Relaxed surfaces of SrCoP (I41md)

Miller indices refer to the conventional cell with roughly a = 4.0 Å, c = 13.4 Å. A slab's termination, or an adsorbate's site, needn't be the most stable one. Unless it was free, the lattice is the bulk crystal's, which may come from another functional.

A (114) slab (12 Co, 12 P and 12 Sr atoms, net moment 0.1 μB), relaxed in r2SCAN with the first 14 atoms held:
36
Lattice="5.9806 0 0 2.9929 9.1552 0 0 0 28.6359" pbc="T T F"
Co 3.006 4.257 11.885
Sr 7.453 6.893 12.226
P 5.997 0.464 12.564
Co 4.502 7.861 13.017
Sr 2.966 1.384 13.31
P 1.513 4.073 13.691
Co 5.996 2.312 14.148
Sr 4.463 4.949 14.488
P 6 7.675 14.827
Co 7.492 5.916 15.28
Sr 2.969 8.594 15.573
P 4.503 2.128 15.954
Co 3.006 0.367 16.41
Sr 1.472 3.004 16.751
Sr 4.555 1.604 7.812
P 6.117 4.242 8.187
Sr 3.108 5.334 8.651
Co 1.643 2.775 8.753
P 7.358 7.965 9.212
Co 5.97 6.136 9.586
Sr 4.436 8.818 9.947
P 3.089 2.388 10.376
Co 4.426 0.568 10.667
Sr 5.959 3.272 11.129
P 4.472 6.011 11.383
P 2.985 5.766 17.126
Co 4.316 3.981 17.739
Sr 5.976 6.661 17.69
P 1.577 0.142 18.288
Co 3.186 7.466 18.722
Sr 4.556 0.961 19.165
Co 2.077 5.006 19.174
P 5.991 3.818 19.309
Co 1.456 2.152 19.431
P 7.789 6.946 20.379
Sr 4.87 6.038 20.942

A (112) slab (8 Co, 8 P and 8 Sr atoms, net moment 1.4 μB), relaxed in r2SCAN with the first 12 atoms held:
24
Lattice="5.9671 0 0 0 7.5589 0 0 0 24.6014" pbc="T T F"
P 2.986 3.473 10.447
P 4.473 7.252 10.447
Sr 5.936 2.369 10.877
Sr 1.523 6.149 10.877
Co 2.983 1.237 11.408
Co 4.476 5.016 11.408
P 1.489 0.875 13.194
P 0.002 4.655 13.194
Sr 2.953 3.551 13.624
Sr 4.506 7.331 13.624
Co 5.966 2.419 14.155
Co 1.493 6.198 14.155
P 0.139 2.271 7.911
P 1.353 6.05 7.911
Sr 3.01 1.168 7.992
Sr 4.449 4.947 7.992
Co 5.914 0.151 8.683
Co 1.545 3.931 8.683
P 4.588 1.95 15.985
P 2.871 5.729 15.985
Sr 1.528 0.969 16.351
Sr 5.931 4.748 16.351
Co 3.223 3.621 16.609
Co 4.236 7.4 16.609

A (110) slab (8 Co, 8 P and 8 Sr atoms), relaxed in r2SCAN:
24
Lattice="5.9806 0 0 2.9929 6.9434 0 0 0 25.9041" pbc="T T F"
Sr 8.386 6.735 7.688
P 5.46 5.745 7.811
Co 2.091 0.95 8.012
P 6.733 2.232 9.25
Sr 3.795 3.364 9.173
Co 6.872 4.577 9.208
Co 5.312 1.146 10.678
P 8.354 5.634 10.678
Sr 5.343 6.795 10.742
P 3.846 2.17 12.169
Sr 6.815 3.358 12.215
Co 3.838 4.588 12.192
Co 2.341 1.115 13.693
P 5.342 5.641 13.716
Sr 8.311 6.83 13.67
Sr 3.846 3.323 15.142
P 6.858 2.163 15.207
Co 6.809 4.617 15.207
P 8.23 5.704 16.635
Co 5.377 1.106 16.677
Sr 5.292 6.836 16.712
Co 3.589 4.421 17.872
P 3.964 2.273 18.074
Sr 6.891 3.263 18.197

A (101) slab (12 Co, 12 P and 12 Sr atoms), relaxed in r2SCAN with the first 12 atoms held:
36
Lattice="7.5589 0 0 2.3639 8.1109 0 0 0 26.4727" pbc="T T F"
Sr 2.592 1.476 11.742
Sr 3.774 5.531 11.742
P 5.268 2.844 12.416
P 6.45 6.9 12.416
Co 7.504 2.191 13.121
Co 8.686 6.246 13.121
P 1.489 3.938 13.423
P 2.671 7.994 13.423
Co 3.725 3.29 14.132
Co 4.907 7.345 14.132
Sr 5.19 0.668 14.731
Sr 6.372 4.723 14.731
Sr 3.965 1.059 7.767
Sr 5.147 5.114 7.767
P 6.424 2.531 8.607
P 7.606 6.586 8.607
Co 1.053 1.81 8.884
Co 2.235 5.865 8.884
P 2.723 3.603 9.213
P 3.905 7.658 9.213
Co 4.77 3.006 10.049
Co 5.952 7.061 10.049
Sr 6.391 0.331 10.71
Sr 7.573 4.386 10.71
Sr 1.346 1.799 15.727
Sr 2.528 5.855 15.727
P 4.126 3.165 16.447
P 5.308 7.221 16.447
Co 6.379 2.509 17.349
Co 7.561 6.565 17.349
P 6.628 0.246 17.555
P 7.81 4.301 17.555
Co 2.412 3.682 17.795
Co 3.593 7.737 17.795
Sr 3.919 1.031 18.63
Sr 5.101 5.087 18.63
